Relaxed point defects in CdIn2S4 (I-4)

Each is one defect in a periodic cell, named by the atoms that it adds and removes. Nearby atoms may have rearranged, and its site needn't be the most stable one. Unless it was free, the lattice is the bulk crystal's, which may come from another functional.

One S vacancy (Cd9In18S35), relaxed in r2SCAN+rVV10:
62
Lattice="0 0 -11.0928 8.5066 -8.5066 -5.5464 -17.0132 0 11.0928" pbc="T T T"
In 2.843 -8.484 -11.098
In 2.892 -2.898 -11.063
S 4.256 -6.979 -9.725
S -1.576 -7.02 -9.595
S 1.531 -4.346 -9.598
S -1.551 -1.399 -9.543
In 5.688 -8.455 -8.369
In -0.023 -8.474 -8.318
In 0.028 -2.877 -8.3
S 1.471 -6.97 -7.035
S -1.471 -4.373 -7.035
S 4.245 -4.381 -6.999
S -4.218 -1.314 -7.048
S -4.466 -6.931 -6.735
Cd -2.855 -8.468 -5.515
In 0.001 -5.669 -5.532
Cd -2.884 -2.867 -5.548
In -6.062 -5.75 -5.162
S 1.31 -4.184 -4.05
S -1.311 -1.433 -4.113
S -1.304 -7.121 -4.019
S 4.365 -7.146 -4.031
S -9.956 -4.226 -3.983
S -4.397 -4.203 -4.035
S -6.989 -1.42 -4.048
In -8.117 -5.731 -3.095
In 2.825 -5.67 -2.779
In -2.853 -5.635 -2.782
S -9.704 -7.139 -1.7
S -4.343 -7.166 -1.517
S 1.354 -7.191 -1.499
S -12.688 -4.141 -1.544
S -6.98 -4.101 -1.524
S -1.391 -4.114 -1.475
S 1.432 -1.574 -1.491
S -9.995 -1.481 -1.477
S -4.27 -1.466 -1.502
Cd -11.177 -5.699 -0.218
Cd -0.227 -0.29 -0.211
In -8.461 -8.5 -0.063
In -2.873 -8.487 -0.024
Cd -0.032 -5.675 -0.007
Cd -5.703 -5.635 0.009
In -2.905 -2.857 0.025
In -8.498 -2.849 -0.045
Cd -5.685 -0.003 0.021
S -9.808 -4.328 1.445
S -7.219 -7.03 1.497
S -4.159 -4.327 1.545
S -12.86 -1.4 1.519
S -7.194 -1.405 1.495
In -5.674 -8.428 2.82
In -11.314 -2.877 2.767
In -5.714 -2.883 2.841
S -15.492 -1.328 4.01
S -9.9 -1.283 4.034
S -9.834 -6.962 4.078
S -7.191 -4.365 4.127
In -11.297 -5.651 5.627
Cd -14.14 -2.828 5.567
Cd -8.552 -2.789 5.558
S -12.667 -1.406 7.078
